Relaxed structures: Pnma SrHfO3(010) on Fd-3m ZnAl2O4(100)

1 cell of SrHfO3(010) on 1 of ZnAl2O4(100), with [001] along [011]; the film is strained by −1.1% and −1.4% in the plane and +0.9% along its normal. The learned potential PET-MAD placed the film on the substrate, for up to three pairs of terminations. DFT then relaxed up to 6 Å on each side of the interface, with the rest of the substrate held and the rest of the film rigid, and the same atoms of each slab alone.

The interface (18 Al, 10 Hf, 66 O, 10 Sr and 9 Zn atoms), relaxed in r2SCAN+rVV10:
113
Lattice="5.7 0 0 0 5.7 0 0 0 53.76" pbc="T T F"
O 1.256 3.025 7.409
O 4.095 4.468 7.918
Al 5.627 3.745 8.085
Zn 2.728 3.066 8.55
O 5.605 1.133 9.587
Al 4.187 5.597 9.646
O 2.794 1.261 9.73
O 0.087 4.39 9.743
Al 1.339 0.062 9.957
O 2.712 4.457 9.974
Zn 5.699 2.673 10.794
O 4.083 0.008 11.65
O 1.557 0.072 11.761
Al 2.865 1.448 11.775
Al 2.824 4.289 11.812
O 1.567 2.847 11.92
O 4.112 2.855 11.902
Zn 5.629 0.003 12.821
O 2.85 1.587 13.702
O 2.85 4.113 13.702
Al 1.425 2.85 13.817
Al 4.275 2.85 13.817
O 0 1.587 13.931
O 0 4.113 13.931
Zn 2.85 0 14.824
O 1.263 2.85 15.717
O 4.437 2.85 15.717
Al 0 1.425 15.832
Al 0 4.275 15.832
O 1.263 0 15.946
O 4.437 0 15.946
Zn 2.85 2.85 16.84
O 0 1.263 17.733
O 0 4.437 17.733
Al 1.425 0 17.847
Al 4.275 0 17.847
O 2.85 1.263 17.962
O 2.85 4.437 17.962
Zn 0 2.85 18.855
O 1.587 0 19.748
O 4.113 0 19.748
Al 2.85 1.425 19.863
Al 2.85 4.275 19.863
O 1.587 2.85 19.977
O 4.113 2.85 19.977
Zn 5.695 0.021 20.845
O 2.852 1.571 21.789
O 2.856 4.128 21.781
Al 4.265 2.834 21.878
Al 1.441 2.862 21.869
O 5.687 4.112 21.918
O 0.027 1.597 21.963
Zn 2.877 5.693 23.026
O 1.241 2.903 23.736
Al 5.669 4.331 23.745
Al 0.051 1.41 23.832
O 4.477 2.855 23.842
O 4.561 0.049 23.917
O 1.238 5.625 24.193
Zn 2.867 2.921 24.97
O 1.832 1.704 25.962
O 3.061 4.524 25.981
Al 1.746 5.656 26.106
O 0.259 5.574 27.109
O 5.23 2.886 27.706
Hf 4.181 4.629 27.772
Hf 1.291 1.989 27.939
O 2.764 0.439 28.105
O 2.586 3.356 28.415
O 4.565 4.778 29.821
O 0.859 1.622 29.898
Sr 4.086 1.91 29.86
Sr 1.369 4.858 29.906
O 2.537 3.437 31.603
O 2.913 0.592 31.667
Hf 1.294 1.822 31.935
Hf 4.162 4.68 31.9
O 5.364 3.043 32.166
O 0.077 0.194 32.268
Sr 4.184 1.68 33.965
O 1.674 1.928 33.965
Sr 1.282 4.528 33.964
O 3.78 4.738 33.965
O 0.101 0.183 35.726
O 5.361 3.025 35.75
Hf 1.31 1.824 36.018
Hf 4.159 4.674 36.018
O 2.958 0.622 36.289
O 2.514 3.467 36.312
O 0.947 1.722 38.073
Sr 4.136 1.967 38.072
O 4.537 4.608 38.073
Sr 1.337 4.82 38.072
O 2.512 3.471 39.837
O 2.959 0.624 39.858
Hf 1.309 1.825 40.127
Hf 4.159 4.674 40.127
O 0.101 0.183 40.422
O 5.362 3.027 40.397
Sr 4.176 1.673 42.162
O 1.661 1.921 42.174
Sr 1.297 4.525 42.164
O 3.808 4.754 42.174
O 0.174 0.107 44.01
O 5.295 2.957 44.013
Hf 1.324 1.835 44.271
Hf 4.146 4.683 44.272
O 3.039 0.702 44.474
O 2.43 3.553 44.479
Sr 4.264 2.009 46.168
Sr 1.204 4.862 46.167
O 0.997 1.686 46.289
O 4.474 4.538 46.289

The strained slab of Pnma SrHfO3(010) alone (10 Hf, 30 O and 10 Sr atoms), relaxed in r2SCAN+rVV10:
50
Lattice="5.7 0 0 0 5.7 0 0 0 32" pbc="T T F"
O 0.223 0.236 6.641
O 5.647 3.089 6.678
Hf 1.45 1.809 6.963
Hf 4.418 4.666 6.963
O 3.019 0.453 7.164
O 2.849 3.303 7.157
Sr 4.302 1.902 8.808
Sr 1.563 4.746 8.8
O 1.134 1.736 8.911
O 4.734 4.613 8.911
O 3.158 0.6 10.681
O 2.71 3.447 10.658
Hf 1.512 1.792 10.975
Hf 4.354 4.641 10.975
O 5.566 3.008 11.246
O 0.295 0.162 11.266
Sr 4.386 1.653 13.01
O 1.876 1.901 13.01
Sr 1.484 4.5 13.009
O 3.982 4.71 13.01
O 0.303 0.155 14.771
O 5.564 2.998 14.795
Hf 1.512 1.796 15.063
Hf 4.361 4.646 15.063
O 3.16 0.594 15.334
O 2.717 3.44 15.357
O 1.149 1.694 17.118
Sr 4.338 1.94 17.118
O 4.739 4.58 17.119
Sr 1.539 4.792 17.118
O 3.161 0.597 18.903
O 2.714 3.443 18.882
Hf 1.512 1.797 19.172
Hf 4.362 4.647 19.172
O 5.565 2.999 19.442
O 0.304 0.156 19.467
Sr 4.378 1.646 21.207
O 1.864 1.893 21.219
Sr 1.5 4.497 21.209
O 4.01 4.727 21.219
O 0.377 0.08 23.055
O 5.498 2.929 23.058
Hf 1.527 1.808 23.316
Hf 4.348 4.656 23.317
O 3.241 0.674 23.519
O 2.632 3.525 23.524
Sr 4.467 1.981 25.213
Sr 1.407 4.834 25.212
O 1.2 1.659 25.334
O 4.677 4.511 25.334

The interface (18 Al, 10 Hf, 66 O, 10 Sr and 9 Zn atoms), relaxed in r2SCAN+rVV10:
113
Lattice="5.7 0 0 0 5.7 0 0 0 51.84" pbc="T T F"
O 1.222 3.282 6.505
O 4.199 5.044 6.997
Al 5.586 4.091 7.086
Zn 2.373 2.898 7.893
Al 4.188 5.674 8.719
O 5.65 1.139 8.8
O 2.756 1.27 8.926
O 0.074 4.367 8.861
Al 1.321 0.015 9.146
O 2.735 4.435 9.086
Zn 5.686 2.701 9.928
O 4.08 0.008 10.789
O 1.575 0.033 10.934
Al 2.866 1.433 10.951
Al 2.852 4.278 10.952
O 1.579 2.838 11.059
O 4.114 2.848 11.051
Zn 5.621 0 11.966
O 2.85 1.587 12.85
O 2.85 4.113 12.85
Al 1.425 2.85 12.965
Al 4.275 2.85 12.965
O 0 1.587 13.079
O 0 4.113 13.079
Zn 2.85 0 13.972
O 1.263 2.85 14.866
O 4.437 2.85 14.866
Al 0 1.425 14.98
Al 0 4.275 14.98
O 1.263 0 15.094
O 4.437 0 15.094
Zn 2.85 2.85 15.988
O 0 1.263 16.881
O 0 4.437 16.881
Al 1.425 0 16.995
Al 4.275 0 16.995
O 2.85 1.263 17.11
O 2.85 4.437 17.11
Zn 0 2.85 18.003
O 1.587 0 18.896
O 4.113 0 18.896
Al 2.85 1.425 19.011
Al 2.85 4.275 19.011
O 1.587 2.85 19.125
O 4.113 2.85 19.125
Zn 5.695 5.664 20.019
O 2.856 1.578 20.928
O 2.856 4.117 20.917
Al 4.274 2.845 21.025
Al 1.419 2.877 21.01
O 0.008 1.585 21.093
O 5.665 4.103 21.165
Zn 2.945 5.671 22.084
Al 0.087 1.355 22.932
O 1.269 2.835 22.855
O 4.442 2.786 23.029
O 4.551 0.054 23.132
Al 5.68 4.269 23.158
O 1.339 5.625 23.232
Zn 2.847 2.377 23.937
O 1.514 1.613 25.036
O 0.139 4.318 25.007
Al 1.425 5.528 25.22
O 2.933 5.339 26.18
O 3.679 2.694 26.726
Hf 4.703 4.446 26.76
O 0.461 0.295 27.026
Hf 1.879 1.879 27.014
O 0.596 3.225 27.515
O 4.35 4.656 28.845
Sr 4.795 1.749 28.897
Sr 1.84 4.734 28.947
O 2.334 1.474 28.952
O 0.282 0.464 30.694
O 0.677 3.313 30.669
Hf 4.741 4.546 30.929
Hf 1.904 1.685 30.985
O 3.543 2.903 31.203
O 3.121 0.053 31.302
Sr 4.721 1.541 33.006
O 1.52 1.751 33.007
Sr 1.924 4.393 33.007
O 5.114 4.641 33.008
O 3.101 0.038 34.792
O 3.541 2.896 34.769
Hf 1.899 1.687 35.061
Hf 4.75 4.537 35.061
O 0.698 3.335 35.331
O 0.254 0.48 35.354
O 2.277 1.621 37.116
Sr 4.777 1.833 37.115
O 4.386 4.434 37.116
Sr 1.876 4.68 37.115
O 0.251 0.484 38.88
O 0.699 3.337 38.9
Hf 1.899 1.687 39.169
Hf 4.749 4.538 39.169
O 3.102 0.04 39.44
O 3.541 2.896 39.465
Sr 4.737 1.538 41.206
O 1.547 1.767 41.216
Sr 1.915 4.386 41.205
O 5.101 4.634 41.217
O 3.614 2.82 43.052
O 3.035 5.67 43.055
Hf 1.885 1.696 43.315
Hf 4.764 4.548 43.313
O 0.17 0.566 43.522
O 0.778 3.415 43.517
Sr 4.644 1.874 45.209
Sr 2.004 4.722 45.211
O 2.214 1.551 45.331
O 4.437 4.399 45.331

The interface (18 Al, 10 Hf, 66 O, 10 Sr and 9 Zn atoms), relaxed in r2SCAN+rVV10:
113
Lattice="5.7 0 0 0 5.7 0 0 0 53.76" pbc="T T F"
O 1.256 3.025 7.43
O 4.095 4.468 7.939
Al 5.627 3.745 8.105
Zn 2.728 3.066 8.571
O 5.605 1.133 9.608
Al 4.187 5.597 9.667
O 2.794 1.261 9.751
O 0.087 4.39 9.764
Al 1.339 0.062 9.978
O 2.712 4.457 9.995
Zn 5.699 2.673 10.815
O 4.083 0.008 11.671
O 1.557 0.072 11.782
Al 2.865 1.448 11.796
Al 2.824 4.289 11.833
O 1.567 2.847 11.941
O 4.112 2.855 11.922
Zn 5.629 0.003 12.842
O 2.85 1.587 13.723
O 2.85 4.113 13.723
Al 1.425 2.85 13.837
Al 4.275 2.85 13.837
O 0 1.587 13.952
O 0 4.113 13.952
Zn 2.85 0 14.845
O 1.263 2.85 15.738
O 4.437 2.85 15.738
Al 0 1.425 15.853
Al 0 4.275 15.853
O 1.263 0 15.967
O 4.437 0 15.967
Zn 2.85 2.85 16.86
O 0 1.263 17.753
O 0 4.437 17.753
Al 1.425 0 17.868
Al 4.275 0 17.868
O 2.85 1.263 17.983
O 2.85 4.437 17.983
Zn 0 2.85 18.876
O 1.587 0 19.769
O 4.113 0 19.769
Al 2.85 1.425 19.883
Al 2.85 4.275 19.883
O 1.587 2.85 19.998
O 4.113 2.85 19.998
Zn 5.699 0.003 20.855
O 2.852 1.567 21.812
O 2.851 4.133 21.811
Al 4.267 2.847 21.884
Al 1.453 2.854 21.908
O 0.022 4.111 21.95
O 0.031 1.593 21.951
Zn 2.853 5.697 23.072
Al 5.691 1.403 23.785
O 4.477 2.849 23.779
O 1.223 2.859 23.824
Al 5.667 4.308 23.78
O 4.544 0.019 23.933
O 1.19 5.684 24.249
Zn 2.979 2.858 25.023
Al 1.839 5.667 26.049
O 2.635 1.449 26.141
O 2.935 4.374 26.064
O 0.967 5.499 27.549
Sr 4.308 0.135 27.725
O 4.881 2.607 27.745
Sr 1.564 2.934 27.819
O 2.736 1.515 29.447
O 3.126 4.395 29.399
Hf 4.4 2.769 29.659
Hf 1.503 5.615 29.768
O 0.324 3.973 30.044
O 5.582 1.101 30.059
Sr 1.505 2.614 31.799
O 3.995 2.856 31.786
Sr 4.395 5.449 31.789
O 1.898 5.669 31.767
O 5.58 1.117 33.536
O 0.319 3.959 33.559
Hf 4.37 2.758 33.828
Hf 1.522 5.607 33.828
O 2.723 1.556 34.098
O 3.166 4.401 34.121
Sr 4.344 0.053 35.882
O 4.734 2.655 35.883
Sr 1.545 2.901 35.882
O 1.143 5.541 35.883
O 3.169 4.404 37.647
O 2.722 1.558 37.667
Hf 4.371 2.758 37.936
Hf 1.521 5.608 37.936
O 5.579 1.117 38.232
O 0.318 3.961 38.207
Sr 1.496 2.614 39.99
O 4.007 2.862 39.991
Sr 4.399 5.462 39.99
O 1.9 5.671 39.991
O 5.58 1.117 41.752
O 0.319 3.959 41.776
Hf 4.365 2.751 42.033
Hf 1.528 5.6 42.033
O 2.707 1.573 42.315
O 3.184 4.421 42.337
O 4.73 2.689 44.091
O 1.162 5.563 44.092
Sr 4.318 0.012 44.207
Sr 1.572 2.865 44.199
O 2.836 1.435 45.856
O 3.058 4.285 45.859
Hf 4.43 2.769 46.045
Hf 1.461 5.624 46.046
O 5.624 1.161 46.339
O 0.269 4.011 46.307

The strained slab of Pnma SrHfO3(010) alone (10 Hf, 30 O and 10 Sr atoms), relaxed in r2SCAN+rVV10:
50
Lattice="5.7 0 0 0 5.7 0 0 0 32" pbc="T T F"
O 4.681 2.637 6.663
O 1.219 5.488 6.662
Sr 4.479 0.093 6.794
Sr 1.422 2.942 6.796
O 2.645 1.644 8.486
O 3.256 4.495 8.48
Hf 4.36 2.775 8.684
Hf 1.539 5.623 8.684
O 5.512 1.05 8.936
O 0.389 3.897 8.934
Sr 1.507 2.611 10.794
O 4.026 2.845 10.771
Sr 4.389 5.464 10.789
O 1.873 5.679 10.772
O 5.582 1.12 12.534
O 0.322 3.963 12.558
Hf 4.373 2.761 12.826
Hf 1.524 5.611 12.826
O 2.725 1.559 13.097
O 3.169 4.405 13.12
Sr 4.346 0.057 14.881
O 4.737 2.659 14.881
Sr 1.547 2.905 14.881
O 1.146 5.545 14.882
O 3.172 4.408 16.645
O 2.725 1.562 16.666
Hf 4.374 2.762 16.935
Hf 1.524 5.612 16.935
O 5.582 1.121 17.23
O 0.321 3.964 17.205
Sr 1.499 2.618 18.989
O 4.01 2.865 18.99
Sr 4.402 5.465 18.988
O 1.903 5.675 18.989
O 5.582 1.12 20.751
O 0.322 3.963 20.774
Hf 4.368 2.755 21.032
Hf 1.531 5.604 21.031
O 2.71 1.576 21.313
O 3.187 4.425 21.336
O 4.733 2.693 23.09
O 1.165 5.567 23.09
Sr 4.321 0.016 23.206
Sr 1.575 2.869 23.198
O 2.838 1.439 24.855
O 3.06 4.288 24.858
Hf 4.433 2.772 25.044
Hf 1.464 5.628 25.045
O 5.627 1.164 25.337
O 0.272 4.014 25.306
